Relaxed structures from a DFT study of these cases:
- C on O's site with added F near the interface of amorphous SiO2 on amorphous InGaZnO4 (model 2)
- C on O's site near the interface of amorphous SiO2 on amorphous InGaZnO4 (model 2)

They can include metastable forms and reference structures, such as a clean host or a free molecule. Learned potentials proposed many of the starting structures, and made any amorphous part.

A periodic cell (CFGa20In20O149Si35Zn20, charge +3), relaxed in r2SCAN:
246
Lattice="11 0 0 0 11 0 0 0 26.7144" pbc="T T T"
O 4.732 3.204 0.02
In 10.988 9.021 0.005
O 3.476 9.093 0.05
In 8.417 5.896 0.127
Zn 9.018 1.171 0.221
O 6.995 1.53 0.198
Zn 10.728 3.543 0.597
O 7.211 4.038 0.601
O 6.629 6.962 0.719
Zn 5.858 0.226 0.904
O 6.733 9.524 0.902
O 9.725 10.528 0.954
Ga 2.527 10.51 1.064
Zn 2.696 7.581 1.184
O 9.708 7.763 1.22
Zn 2.364 2.522 1.726
O 3.917 6.242 1.733
O 4.213 0.033 1.767
O 1.471 9.143 1.809
O 9.589 2.424 1.857
O 1.036 4.063 2.021
O 9.084 5.339 2.115
O 1.6 0.82 2.156
In 8.461 9.197 2.175
Zn 10.702 6.568 2.331
Zn 10.562 0.67 2.407
In 7.883 3.45 2.561
In 5.702 6.649 2.582
O 1.442 6.804 3.018
O 3.462 3.269 3.076
In 2.785 5.207 3.175
O 6.602 1.995 3.346
O 7.448 7.639 3.421
Ga 4.558 10.232 3.416
O 8.946 10.757 3.49
Ga 1.671 8.563 3.614
In 10.993 3.488 3.709
O 6.74 5.067 3.656
O 3.567 8.708 3.739
Ga 8.48 5.998 3.821
O 6.34 10.165 3.81
Zn 4.825 2.348 4.024
Zn 1.909 0.758 4.202
Ga 7.402 0.63 4.306
O 0.16 1.559 4.314
O 9.13 4.052 4.392
O 10.015 6.798 4.44
O 3.838 0.582 4.463
O 4.407 6.188 4.486
O 0.945 9.932 4.646
O 1.506 4.561 5.097
Zn 6.897 8.659 5.1
Zn 10.066 10.993 5.123
Ga 5.742 5.104 5.325
Ga 3.74 7.644 5.505
O 8.587 1.27 5.608
O 1.837 7.706 5.621
O 4.598 3.575 5.663
In 0.291 6.257 5.989
O 5.019 8.948 6.029
Ga 2.76 3.52 6.081
O 6.687 6.754 6.104
O 8.33 9.543 6.098
O 6.1 0.974 6.29
O 2.381 1.707 6.347
In 8.956 3.176 6.341
In 4.276 0.014 6.459
O 7.044 4.242 6.453
Ga 1.131 9.389 6.476
O 10.931 10.837 6.934
O 9.604 5.263 7.007
Zn 7.768 0.354 7.213
Zn 6.043 2.71 7.241
Ga 7.83 5.846 7.236
O 4.003 6.617 7.195
Ga 0.817 1.385 7.339
O 2.688 9.859 7.318
O 10.79 2.89 7.36
Zn 5.626 7.694 7.509
Ga 9.194 8.9 7.537
O 10.969 8.273 7.562
O 2.775 3.957 7.888
O 7.96 2.229 8.134
O 1.079 6.02 8.275
O 8.465 7.395 8.326
Zn 10.885 4.467 8.428
Ga 2.942 5.745 8.363
O 4.396 0.588 8.578
O 8.437 10.171 8.745
Zn 3.221 2.266 8.768
O 7.033 5.548 8.967
O 1.507 1.298 9.065
O 5.356 3.101 9.067
O 5.501 8.743 9.05
In 3.611 9.633 9.153
Ga 0.644 7.66 9.3
O 2.554 7.754 9.721
Ga 8.524 2.687 9.792
Ga 8.652 6.221 9.803
O 9.38 4.409 9.9
Ga 5.719 4.706 9.858
Zn 9.869 10.714 9.967
O 3.932 5.434 10.068
In 7.144 9.139 10.183
In 5.315 1.306 10.309
O 9.929 1.614 10.332
O 0.217 9.307 10.302
Ga 0.714 2.099 10.496
O 10.457 6.749 10.522
O 1.214 3.886 10.792
O 3.491 2.362 10.884
O 3.483 10.549 11.042
O 7.242 2.157 11.11
O 7.946 7.345 11.116
Ga 3.048 4.178 11.291
Ga 3.478 7.131 11.278
Zn 10.696 4.94 11.438
O 6.108 10.643 11.38
O 8.748 9.937 11.492
O 6.344 4.873 11.624
In 1.544 10.134 11.682
O 5.172 7.81 11.802
O 1.065 1.174 12.027
In 9.745 8.213 12.166
O 2.677 5.775 12.364
In 7.716 0.516 12.481
O 2.729 8.426 12.483
Zn 6.078 3.286 12.583
In 6.67 6.644 12.67
In 4.518 9.66 12.678
O 4.107 3.606 12.906
In 2.692 1.869 13.1
F 10.866 6.61 13.143
C 9.943 4.157 13.163
O 0.364 9.266 13.331
Zn 1.59 7.319 13.559
O 6.391 1.818 13.69
O 8.317 7.514 13.734
O 2.435 10.848 13.82
O 10.59 3.285 13.902
O 8.931 4.604 13.882
O 8.764 0.214 14.147
O 5.532 10.456 14.249
In 3.539 5.095 14.255
O 5.434 6.247 14.395
Si 1.18 10.088 14.54
O 2.254 3.229 14.716
Si 5.661 0.931 14.861
O 4.168 1.579 15.138
Si 9.568 3.69 15.235
O 2.343 6.53 15.226
O 0.127 0.029 15.3
Si 8.396 7.806 15.347
Si 9.54 10.645 15.402
O 1.744 8.992 15.582
O 9.396 9.033 15.579
O 8.478 2.679 15.718
O 4.266 8.22 15.738
Si 5.521 7.202 15.751
O 6.859 8.076 15.789
Si 3.23 2.688 15.89
Si 2.733 7.851 16.141
O 4.182 4.022 16.18
O 8.89 6.555 16.235
O 6.475 1.08 16.252
O 10.341 4.508 16.35
O 8.972 0.309 16.765
Si 7.935 1.523 16.784
O 5.394 6.191 17.001
O 2.473 2.151 17.154
Si 9.574 5.605 17.347
Si 4.878 4.751 17.505
O 2.602 7.684 17.713
O 6.08 3.841 17.997
O 7.959 2.171 18.245
O 8.483 4.791 18.187
O 0.481 0.905 18.341
O 10.565 6.379 18.321
Si 1.769 1.884 18.584
O 3.736 4.859 18.607
Si 7.502 3.636 18.753
O 1.287 3.281 19.23
Si 2.661 7.997 19.314
O 9.866 9.808 19.346
O 2.892 1.152 19.491
Si 10.775 0.145 19.601
O 3.101 9.515 19.596
Si 10.925 6.667 19.9
O 1.218 7.622 19.908
O 3.732 7.04 20.026
Si 3.86 5.443 20.136
O 7.42 3.697 20.342
O 9.85 1.215 20.403
Si 2.615 10.834 20.409
O 0.173 5.227 20.608
O 9.762 7.516 20.632
O 1.018 10.728 20.568
Si 1.269 4.025 20.679
O 5.324 5.169 20.679
Si 9.308 9.068 20.722
O 2.705 4.717 20.98
O 7.711 9.12 21.026
Si 6.466 4.372 21.476
O 3.29 0.027 21.841
O 1.019 2.879 21.789
Si 9.354 0.681 21.862
O 9.853 10.09 21.909
O 7.736 0.61 21.955
O 5.751 3.193 22.308
O 5.595 9.958 22.274
Si 7.19 10.084 22.253
O 7.262 5.426 22.361
O 10.014 1.623 22.986
Si 4.367 10.714 22.994
Si 0.466 2.316 23.199
O 9.585 5.026 23.438
O 8.715 7.433 23.379
Si 8.213 5.897 23.578
O 4.95 1.061 23.674
Si 5.283 2.634 23.727
O 7.785 9.785 23.737
O 1.367 1.25 24.047
O 3.904 3.354 24.246
O 0.486 3.533 24.244
O 3.697 9.819 24.155
O 0.914 6.047 24.289
Si 8.807 8.699 24.384
Si 10.756 4.932 24.518
O 6.452 2.951 24.814
O 3.233 7.292 24.813
O 10.267 9.172 24.81
O 7.542 5.678 25.001
Si 3.943 8.681 25.27
Si 2.037 6.37 25.402
O 5.547 8.453 25.386
Si 1.17 1.282 25.666
Si 3.426 3.529 25.773
O 8.11 8.246 25.81
O 2.693 4.953 25.971
O 10.226 4.948 26.075
O 10.754 1.861 26.206
O 2.357 2.348 26.309
O 1.469 10.812 26.266
Si 6.354 2.994 26.429
Si 6.662 8.307 26.518
O 1.297 7.169 26.604

A periodic cell (CFGa20In20O149Si35Zn20, charge +3), relaxed in r2SCAN:
246
Lattice="11 0 0 0 11 0 0 0 26.7144" pbc="T T T"
In 10.984 9.023 -0.002
In 8.422 5.808 0.075
O 3.55 9.012 0.146
Zn 9.028 1.157 0.192
O 7.008 1.475 0.176
Zn 10.774 3.513 0.546
O 7.254 3.969 0.556
O 6.72 6.906 0.751
Zn 5.875 0.155 0.866
O 6.765 9.47 0.89
Ga 2.564 10.478 1.04
O 9.722 10.534 0.959
Zn 2.678 7.515 1.178
O 9.731 7.798 1.243
Zn 2.413 2.534 1.661
O 3.953 6.202 1.704
O 4.229 0.058 1.752
O 1.462 9.145 1.772
O 9.635 2.43 1.851
O 1.088 4.079 1.947
O 1.612 0.834 2.083
O 9.112 5.329 2.084
In 8.482 9.211 2.215
Zn 10.734 6.571 2.279
Zn 10.586 0.671 2.365
In 7.917 3.444 2.555
In 5.722 6.656 2.579
O 1.481 6.805 2.979
O 3.44 3.24 3.103
In 2.83 5.205 3.161
O 6.632 2.022 3.369
O 7.456 7.654 3.445
Ga 4.589 10.262 3.405
O 8.973 10.771 3.535
In 0.021 3.534 3.624
Ga 1.686 8.578 3.563
O 6.782 5.072 3.65
O 3.586 8.737 3.697
Ga 8.502 6.009 3.783
O 6.374 10.177 3.771
Zn 4.859 2.387 4.028
Zn 1.966 0.796 4.069
O 0.276 1.652 4.325
Ga 7.389 0.654 4.369
O 9.184 4.059 4.379
O 4.485 6.235 4.442
O 10.028 6.843 4.369
O 3.848 0.61 4.452
O 0.977 9.996 4.539
Zn 10.161 0.136 5.081
O 1.536 4.62 5.07
Zn 6.893 8.677 5.106
Ga 5.817 5.159 5.343
Ga 3.77 7.699 5.438
O 8.642 1.27 5.629
O 1.844 7.774 5.563
O 4.644 3.659 5.666
In 0.285 6.336 5.91
O 5.036 8.989 6.018
Ga 2.813 3.632 6.071
O 6.154 0.952 6.171
O 6.777 6.749 6.167
In 9.075 3.163 6.344
O 8.213 9.485 6.293
O 7.154 4.229 6.428
Ga 1.149 9.497 6.358
In 4.282 0.082 6.462
O 2.563 1.828 6.497
O 0.029 10.948 6.86
O 9.728 5.212 6.984
O 4.028 6.643 7.049
Zn 7.797 0.28 7.229
Zn 6.134 2.681 7.159
Ga 7.915 5.779 7.28
O 2.672 9.919 7.311
Ga 0.968 1.397 7.391
O 10.919 8.392 7.415
O 10.835 2.836 7.495
Zn 5.634 7.689 7.501
Ga 9.078 8.762 7.699
O 2.565 4.175 7.864
O 7.97 2.141 8.083
Zn 0.397 4.467 8.2
Ga 2.975 5.978 8.338
O 1.103 6.273 8.301
O 8.667 7.131 8.519
O 4.511 0.616 8.571
Zn 3.299 2.5 8.742
O 5.325 3.085 8.87
O 6.789 5.515 8.934
O 8.357 9.989 8.928
Ga 0.902 8.064 9.001
O 1.666 1.365 9.125
O 5.524 8.658 9.088
In 3.729 9.761 9.149
O 2.683 7.962 9.59
Ga 8.423 2.553 9.767
Ga 5.428 4.61 9.872
O 3.936 5.72 9.915
Ga 8.227 5.971 9.965
O 0.25 9.35 10.21
Zn 9.725 10.596 10.154
O 9.864 1.516 10.265
O 8.996 4.293 10.296
In 5.17 1.395 10.424
In 7.016 9 10.426
Ga 0.634 1.99 10.467
O 3.715 2.902 10.747
O 0.902 3.791 10.872
O 0.461 6.739 10.862
O 3.457 10.694 11.038
O 7.182 2.108 11.11
Ga 3.679 7.146 11.178
O 8.143 7.188 11.336
C 10.811 5.957 11.363
O 5.986 10.651 11.359
Ga 2.626 4.026 11.639
O 6.001 4.852 11.635
O 8.589 9.868 11.715
In 1.561 10.161 11.685
Zn 10.087 4.117 11.928
O 5.341 7.893 11.87
O 0.856 1.111 12.068
O 2.848 5.804 12.33
O 2.757 8.394 12.331
In 7.408 0.478 12.621
Zn 6.869 3.448 12.617
In 6.67 6.439 12.819
In 9.472 8.378 12.81
In 4.401 9.768 12.755
O 0.353 9.191 13.311
O 2.638 3.438 13.384
F 10.73 6.707 13.37
Zn 1.63 7.251 13.402
O 8.148 4.693 13.484
O 6.089 2.017 13.587
O 10.367 3.463 13.706
O 2.418 10.664 13.813
O 8.938 0.77 13.876
In 1.057 2.079 13.873
O 8.065 7.478 14.039
O 5.665 10.615 14.165
In 3.441 5.072 14.34
O 5.259 6.277 14.44
Si 1.159 9.992 14.535
Si 9.163 4.101 14.658
Si 5.551 1.111 14.835
O 0.124 0.141 15.052
Si 9.479 0.031 15.171
O 2.173 6.545 15.174
O 8.986 9.469 15.174
O 4.063 1.538 15.282
O 8.32 3.022 15.501
Si 8.109 8.136 15.536
O 4.01 8.297 15.641
O 1.613 2.592 15.72
O 1.448 8.973 15.738
O 9.78 5.124 15.763
Si 5.267 7.279 15.767
O 6.55 8.229 15.935
O 6.519 1.249 16.126
Si 2.522 7.836 16.142
Si 3.113 2.459 16.205
O 3.878 4.003 16.195
O 9.057 0.706 16.555
Si 7.94 1.878 16.583
O 8.871 7.338 16.672
O 5.051 6.247 16.984
Si 9.388 5.88 17.164
Si 4.633 4.769 17.493
O 3.097 1.976 17.715
O 2.532 7.609 17.705
O 5.909 3.922 17.905
O 8.208 5.099 17.928
O 7.974 2.457 18.073
O 10.577 6.16 18.207
O 0.698 0.805 18.438
Si 7.388 3.87 18.582
O 3.588 4.862 18.682
Si 1.953 1.8 18.846
O 1.337 3.226 19.281
Si 2.555 7.961 19.3
O 9.836 9.786 19.269
Si 10.809 0.068 19.601
O 2.978 9.49 19.559
Si 10.834 6.565 19.778
O 1.101 7.557 19.842
O 2.84 1.125 20.018
O 3.625 7.052 20.07
O 7.378 3.911 20.179
Si 3.758 5.458 20.2
O 9.868 1.149 20.376
O 9.636 7.436 20.442
O 0.086 5.17 20.572
Si 9.239 9.002 20.613
Si 2.514 10.655 20.601
Si 1.213 4.006 20.699
O 5.226 5.216 20.736
O 0.916 10.539 20.669
O 7.645 9.064 20.953
O 2.615 4.741 21.071
Si 6.469 4.463 21.409
Si 9.337 0.598 21.818
O 0.939 2.859 21.8
O 9.767 9.985 21.849
O 7.716 0.55 21.911
O 3.131 10.568 22.059
Si 7.18 10.021 22.212
O 5.873 3.234 22.263
O 7.286 5.51 22.287
O 5.587 9.887 22.292
O 9.995 1.508 22.976
Si 4.381 10.632 23.052
Si 0.42 2.254 23.193
O 9.583 4.981 23.401
O 8.814 7.41 23.369
O 4.904 1.099 23.463
Si 8.237 5.896 23.53
Si 5.323 2.636 23.635
O 7.771 9.721 23.705
O 1.367 1.212 24.022
O 3.964 3.377 24.189
O 0.439 3.466 24.251
O 0.923 5.997 24.256
Si 8.84 8.689 24.361
O 3.891 9.915 24.406
Si 10.754 4.893 24.48
O 6.473 2.856 24.774
O 3.198 7.335 24.792
O 10.274 9.227 24.804
O 7.543 5.656 24.942
Si 2.036 6.358 25.368
O 5.579 8.269 25.43
Si 4.004 8.629 25.354
Si 1.212 1.247 25.64
Si 3.467 3.526 25.711
O 8.162 8.199 25.79
O 2.731 4.949 25.919
O 10.234 4.921 26.044
O 10.799 1.808 26.217
O 1.533 10.777 26.231
O 2.396 2.34 26.251
Si 6.375 2.935 26.387
Si 6.73 8.235 26.527
O 1.285 7.132 26.583
O 4.76 3.189 26.692

A periodic cell (CFGa20In20O149Si35Zn20, charge +2, net moment 1 μB), relaxed in r2SCAN:
246
Lattice="11 0 0 0 11 0 0 0 26.7144" pbc="T T T"
In 10.973 9.018 0.029
In 8.416 5.879 0.147
O 3.474 9.037 0.101
Zn 9.021 1.159 0.23
O 6.994 1.512 0.168
Zn 10.725 3.527 0.589
O 7.218 4.013 0.587
O 6.647 6.951 0.748
Zn 5.876 0.228 0.931
O 6.73 9.513 0.912
O 9.718 10.521 0.978
Ga 2.529 10.485 1.071
Zn 2.66 7.529 1.202
O 9.691 7.759 1.242
Zn 2.359 2.505 1.709
O 3.929 6.206 1.721
O 4.221 0.013 1.76
O 9.581 2.41 1.837
O 1.444 9.135 1.808
O 1.04 4.043 1.996
O 1.616 0.804 2.147
O 9.093 5.318 2.123
In 8.443 9.196 2.215
Zn 10.565 0.663 2.424
Zn 10.69 6.571 2.359
In 7.887 3.424 2.567
In 5.702 6.628 2.602
O 1.461 6.796 2.97
O 3.458 3.242 3.063
In 2.794 5.188 3.169
O 6.615 1.953 3.328
O 7.461 7.605 3.446
Ga 4.58 10.195 3.401
O 8.938 10.744 3.523
Ga 1.672 8.546 3.615
In 0.008 3.496 3.705
O 6.751 5.037 3.652
O 3.574 8.679 3.717
Ga 8.492 5.963 3.845
O 6.365 10.129 3.785
Zn 4.838 2.321 3.988
Zn 1.933 0.754 4.211
O 0.168 1.554 4.269
O 3.877 0.549 4.448
Ga 7.376 0.619 4.385
O 9.144 4.038 4.4
O 4.429 6.169 4.473
O 10.041 6.755 4.456
O 0.966 9.929 4.634
O 1.517 4.56 5.053
Zn 6.918 8.634 5.114
Zn 10.087 10.989 5.113
Ga 5.762 5.078 5.332
Ga 3.744 7.625 5.493
O 8.639 1.275 5.619
O 4.622 3.545 5.617
O 1.833 7.688 5.591
Ga 2.776 3.497 6.007
O 5.046 8.917 6.002
In 0.287 6.241 6.053
O 6.708 6.714 6.131
O 8.328 9.518 6.138
O 6.177 0.917 6.205
O 2.377 1.686 6.247
In 9.021 3.174 6.369
O 7.075 4.209 6.437
In 4.33 10.975 6.438
Ga 1.139 9.376 6.469
O 10.946 10.824 6.906
O 9.623 5.23 7.081
Zn 7.844 0.333 7.24
Zn 6.117 2.65 7.203
O 4.015 6.6 7.151
Ga 0.853 1.359 7.304
Ga 7.833 5.795 7.284
O 2.722 9.828 7.274
O 10.863 2.889 7.364
Zn 5.629 7.676 7.506
O 10.967 8.263 7.562
Ga 9.179 8.86 7.584
O 2.777 3.943 7.795
O 8.023 2.2 8.121
O 1.112 6.037 8.236
Ga 2.959 5.714 8.313
O 8.45 7.359 8.376
O 4.485 0.564 8.528
Zn 0.036 4.4 8.533
Zn 3.286 2.268 8.671
O 8.42 10.118 8.796
O 1.602 1.197 8.984
O 5.426 3.075 8.974
O 7.075 5.452 9.016
O 5.482 8.688 9.061
In 3.619 9.669 9.143
Ga 0.67 7.67 9.31
O 2.561 7.814 9.725
Ga 8.592 2.66 9.78
Ga 5.666 4.661 9.841
Ga 8.689 6.16 9.835
O 9.421 4.374 9.997
O 3.893 5.447 9.988
Zn 9.836 10.665 10.037
O 10.007 1.568 10.23
In 7.107 9.035 10.238
In 5.293 1.368 10.342
O 0.215 9.3 10.312
Ga 0.806 2.033 10.389
O 1.207 3.876 10.473
O 10.494 6.731 10.515
O 3.511 2.435 10.647
O 3.49 10.553 11.038
O 7.321 2.184 11.098
Ga 2.994 4.125 11.23
Ga 3.531 7.12 11.238
O 7.95 7.221 11.181
O 6.097 10.651 11.327
Zn 10.816 4.925 11.443
O 8.696 9.859 11.558
O 5.954 4.828 11.654
In 1.568 10.078 11.688
O 5.236 7.789 11.818
O 1.048 1.12 11.954
In 9.683 8.124 12.218
O 2.602 5.793 12.261
In 7.646 0.497 12.459
O 2.754 8.405 12.479
Zn 6.702 3.412 12.659
In 4.535 9.646 12.659
In 6.689 6.476 12.76
O 3.577 3.464 12.928
C 10.858 3.658 13.1
F 10.786 6.443 13.104
O 0.317 9.127 13.34
In 2.297 1.867 13.386
Zn 1.53 7.255 13.433
O 6.203 1.834 13.559
O 7.936 4.739 13.598
O 8.286 7.551 13.823
O 2.325 10.764 13.845
O 8.967 0.892 13.891
O 10.207 3.423 14.097
In 3.375 5.046 14.213
O 5.479 10.505 14.245
O 5.214 6.236 14.361
Si 1.067 10.001 14.55
Si 5.556 1.01 14.806
Si 8.811 4.225 14.834
O 1.991 3.162 15.024
O 0.082 0.083 15.19
Si 9.461 0.106 15.185
O 4.062 1.624 15.157
O 2.162 6.5 15.176
O 8.858 9.609 15.245
Si 8.161 8.177 15.327
O 7.997 3.126 15.628
O 4.024 8.244 15.65
O 6.57 8.193 15.612
Si 5.293 7.246 15.662
O 1.498 8.96 15.698
O 9.637 5.15 15.85
Si 3.162 2.687 16.017
Si 2.534 7.804 16.12
O 6.417 1.173 16.181
O 4.056 4.081 16.196
O 9.028 0.855 16.542
O 8.773 7.385 16.591
Si 7.803 1.877 16.658
O 5.234 6.291 16.97
Si 9.28 5.992 17.221
O 2.66 2.068 17.366
Si 4.717 4.862 17.503
O 2.522 7.6 17.698
O 5.895 3.955 18.049
O 8.179 5.148 18.041
O 7.895 2.453 18.155
O 10.495 6.288 18.226
O 0.507 0.865 18.38
O 3.594 4.963 18.628
Si 1.775 1.855 18.69
Si 7.382 3.891 18.682
O 1.241 3.271 19.242
Si 2.539 7.986 19.281
O 9.786 9.808 19.307
O 2.962 9.518 19.529
Si 10.725 0.117 19.6
O 2.817 1.16 19.712
Si 10.809 6.627 19.801
O 1.083 7.61 19.843
O 3.597 7.089 20.091
Si 3.745 5.492 20.174
O 7.395 3.926 20.28
O 9.796 1.191 20.395
O 9.63 7.478 20.517
Si 2.514 10.762 20.476
O 0.07 5.215 20.564
O 0.916 10.659 20.615
Si 1.178 4.03 20.677
O 5.206 5.227 20.732
Si 9.218 9.039 20.666
O 2.6 4.738 21.012
O 7.627 9.097 21.006
Si 6.421 4.473 21.463
Si 9.302 0.642 21.848
O 0.924 2.88 21.784
O 7.682 0.585 21.948
O 9.768 10.039 21.875
O 3.184 10.824 21.917
O 5.791 3.231 22.278
O 5.555 9.916 22.307
Si 7.147 10.057 22.254
O 7.195 5.517 22.382
O 9.973 1.56 22.986
Si 4.334 10.682 23.025
Si 0.41 2.288 23.195
O 9.538 5.018 23.433
O 8.741 7.442 23.395
O 4.907 1.092 23.569
Si 8.187 5.922 23.59
Si 5.287 2.65 23.679
O 7.757 9.771 23.737
O 1.344 1.241 24.03
O 3.918 3.378 24.216
O 0.421 3.507 24.238
O 0.889 6.022 24.276
O 3.734 9.864 24.273
Si 8.803 8.713 24.396
Si 10.718 4.918 24.508
O 6.451 2.925 24.786
O 3.197 7.305 24.797
O 10.252 9.212 24.829
O 7.528 5.698 25.017
Si 3.941 8.656 25.317
Si 2.013 6.364 25.386
O 5.538 8.388 25.415
Si 1.179 1.265 25.656
Si 3.432 3.53 25.745
O 8.109 8.251 25.818
O 2.689 4.95 25.943
O 10.205 4.933 26.069
O 10.766 1.838 26.208
O 2.367 2.343 26.273
O 1.493 10.798 26.255
Si 6.359 2.978 26.405
Si 6.667 8.289 26.539
O 1.272 7.153 26.591
O 4.737 3.203 26.705

A periodic cell (CFGa20In20O149Si35Zn20, charge +2, net moment 1 μB), relaxed in r2SCAN:
246
Lattice="11 0 0 0 11 0 0 0 26.7144" pbc="T T T"
In 0.006 8.999 0.031
In 8.405 5.824 0.081
Zn 9.036 1.141 0.214
O 7.009 1.47 0.157
O 3.521 9.023 0.153
Zn 10.735 3.513 0.579
O 7.239 3.978 0.555
O 6.66 6.905 0.73
Zn 5.893 0.188 0.942
O 6.781 9.486 0.901
O 9.744 10.51 0.953
Ga 2.545 10.487 1.087
Zn 2.674 7.537 1.244
O 9.733 7.756 1.245
Zn 2.374 2.508 1.704
O 3.933 6.188 1.708
O 4.234 0.023 1.775
O 9.581 2.402 1.816
O 1.446 9.144 1.818
O 1.041 4.048 1.992
O 1.622 0.812 2.148
O 9.08 5.313 2.082
In 8.491 9.17 2.204
Zn 10.711 6.532 2.327
Zn 10.576 0.66 2.404
In 7.885 3.422 2.545
In 5.7 6.627 2.581
O 1.465 6.8 2.988
O 3.465 3.243 3.064
In 2.794 5.184 3.166
O 6.599 1.954 3.296
O 7.45 7.61 3.424
Ga 4.559 10.208 3.427
O 8.953 10.744 3.487
O 6.734 5.039 3.634
Ga 1.642 8.561 3.629
In 0.003 3.498 3.697
O 3.547 8.69 3.711
Ga 8.481 5.969 3.797
O 6.349 10.133 3.785
Zn 4.832 2.313 4.009
Zn 1.909 0.77 4.224
Ga 7.398 0.606 4.292
O 0.14 1.557 4.257
O 9.126 4.037 4.363
O 10.03 6.761 4.404
O 3.847 0.56 4.462
O 4.395 6.18 4.454
O 0.934 9.947 4.652
Zn 10.069 0.01 5.128
O 1.501 4.563 5.057
Zn 6.881 8.633 5.105
Ga 5.727 5.102 5.306
Ga 3.719 7.638 5.476
O 8.578 1.274 5.58
O 4.593 3.564 5.63
O 1.81 7.723 5.605
Ga 2.75 3.498 6.025
In 0.27 6.256 6.001
O 4.992 8.948 5.999
O 6.628 6.75 6.1
O 8.319 9.542 6.077
O 6.083 0.961 6.247
O 2.338 1.696 6.251
In 8.967 3.176 6.326
O 7.041 4.236 6.411
In 4.268 0.007 6.478
Ga 1.121 9.414 6.494
O 10.931 10.869 6.938
O 9.58 5.255 7.001
O 3.967 6.603 7.137
Zn 7.744 0.337 7.186
Zn 6.031 2.709 7.197
Ga 7.781 5.83 7.22
O 2.674 9.905 7.341
Ga 0.844 1.402 7.354
O 10.795 2.898 7.367
Zn 5.544 7.713 7.519
Ga 9.146 8.89 7.537
O 10.937 8.303 7.571
O 2.737 3.943 7.821
O 7.916 2.206 8.057
O 1.08 6.051 8.236
Ga 2.921 5.713 8.299
O 8.409 7.37 8.27
Zn 10.906 4.471 8.464
O 4.433 0.653 8.627
O 8.347 10.136 8.738
Zn 3.292 2.366 8.814
O 1.618 1.33 9.048
O 5.333 3.151 9.005
O 6.95 5.542 8.963
O 5.353 8.764 9.057
In 3.533 9.825 9.25
Ga 0.598 7.658 9.296
Ga 8.565 2.65 9.675
Ga 8.608 6.195 9.741
O 9.313 4.377 9.837
O 2.455 7.972 9.776
Ga 5.576 4.757 9.851
O 3.816 5.526 10.003
Zn 9.738 10.671 10.012
O 9.963 1.558 10.118
In 7.015 9.118 10.182
In 5.392 1.453 10.352
Ga 0.689 2.07 10.439
O 10.397 6.678 10.438
O 0.045 9.232 10.404
O 1.086 3.909 10.65
O 3.61 2.594 10.942
O 7.882 7.305 11.048
O 7.383 2.115 11.051
Ga 3.487 7.247 11.201
O 3.385 10.788 11.241
O 6.006 10.671 11.347
Ga 2.795 4.259 11.407
Zn 10.543 4.872 11.463
O 8.611 9.891 11.512
O 6.009 4.86 11.676
In 1.438 10.063 11.714
O 5.175 7.931 11.787
O 0.97 1.125 11.967
In 9.69 8.166 12.073
O 2.745 5.931 12.324
In 7.549 0.422 12.543
Zn 6.972 3.441 12.494
O 2.749 8.506 12.499
In 6.592 6.643 12.592
In 2.848 1.58 12.753
In 4.495 9.736 12.78
F 10.864 6.634 13.031
O 2.888 3.571 13.242
C 9.763 4.13 13.163
O 5.975 2.013 13.313
O 0.363 9.223 13.42
O 8.579 3.911 13.512
Zn 1.548 7.387 13.529
O 8.269 7.402 13.651
O 2.369 10.879 13.92
O 10.723 3.916 14.05
O 8.764 0.219 14.087
In 3.543 5.214 14.224
O 5.579 10.71 14.277
O 5.418 6.206 14.367
Si 1.133 10.099 14.623
Si 5.593 1.273 14.721
O 4.033 1.757 15.13
O 2.326 6.627 15.193
Si 8.445 7.632 15.26
Si 9.427 10.552 15.369
O 0.013 10.959 15.382
O 9.337 8.939 15.469
O 1.378 2.746 15.555
Si 10.811 3.306 15.611
Si 5.508 7.135 15.741
O 4.323 8.245 15.681
O 1.78 9.087 15.705
O 6.743 1.704 15.791
O 9.486 2.413 15.848
O 6.94 7.821 15.859
Si 2.937 2.579 16.046
O 9.159 6.389 15.979
Si 2.777 7.91 16.129
O 3.729 4.064 16.182
Si 8.199 1.65 16.565
O 8.693 0.125 16.697
O 10.76 4.495 16.692
O 5.167 6.121 16.941
Si 9.645 5.54 17.269
O 2.856 1.929 17.484
Si 4.657 4.685 17.456
O 2.704 7.669 17.699
O 5.923 3.789 17.826
O 8.346 4.829 17.906
O 7.984 2.257 18.035
O 0.586 0.85 18.447
O 10.344 6.465 18.369
Si 7.399 3.675 18.526
O 3.661 4.819 18.684
Si 1.885 1.805 18.774
O 1.351 3.244 19.266
Si 2.654 7.974 19.295
O 9.847 9.786 19.39
O 3.059 9.498 19.606
Si 10.786 0.097 19.662
O 2.88 1.133 19.849
O 1.193 7.58 19.822
Si 10.871 6.665 19.89
O 7.332 3.746 20.127
O 3.703 7.036 20.063
Si 3.824 5.441 20.189
O 9.853 1.185 20.437
O 0.146 5.204 20.552
Si 2.568 10.714 20.562
Si 1.254 4.023 20.694
O 5.287 5.193 20.738
O 9.796 7.519 20.741
O 0.969 10.611 20.668
Si 9.3 9.053 20.776
O 2.667 4.736 21.055
O 7.701 9.094 21.075
Si 6.496 4.363 21.383
O 0.971 2.879 21.799
Si 9.335 0.67 21.898
O 7.717 0.587 22.002
O 9.823 10.082 21.966
O 3.204 10.748 22.012
O 7.374 5.371 22.25
O 5.841 3.172 22.253
Si 7.196 10.051 22.312
O 5.604 9.893 22.363
O 9.989 1.625 23.017
Si 4.382 10.653 23.087
Si 0.453 2.303 23.215
O 9.647 5.019 23.407
O 8.719 7.408 23.367
Si 8.25 5.854 23.522
O 4.941 1.076 23.591
Si 5.326 2.632 23.667
O 7.804 9.755 23.794
O 1.363 1.221 24.03
O 3.959 3.371 24.201
O 0.514 3.515 24.264
O 0.953 6.033 24.29
Si 8.832 8.649 24.401
O 3.782 9.874 24.356
Si 10.792 4.924 24.513
O 6.491 2.896 24.771
O 3.247 7.301 24.833
O 10.293 9.114 24.825
O 7.555 5.604 24.928
Si 2.067 6.354 25.415
O 5.579 8.374 25.425
Si 3.984 8.645 25.369
Si 1.206 1.248 25.656
Si 3.465 3.508 25.731
O 8.145 8.152 25.818
O 2.735 4.931 25.949
O 10.239 4.932 26.06
O 10.792 1.823 26.202
O 2.395 2.327 26.265
O 1.523 10.782 26.257
Si 6.382 2.934 26.386
Si 6.707 8.256 26.543
O 1.312 7.132 26.617
O 4.765 3.164 26.69
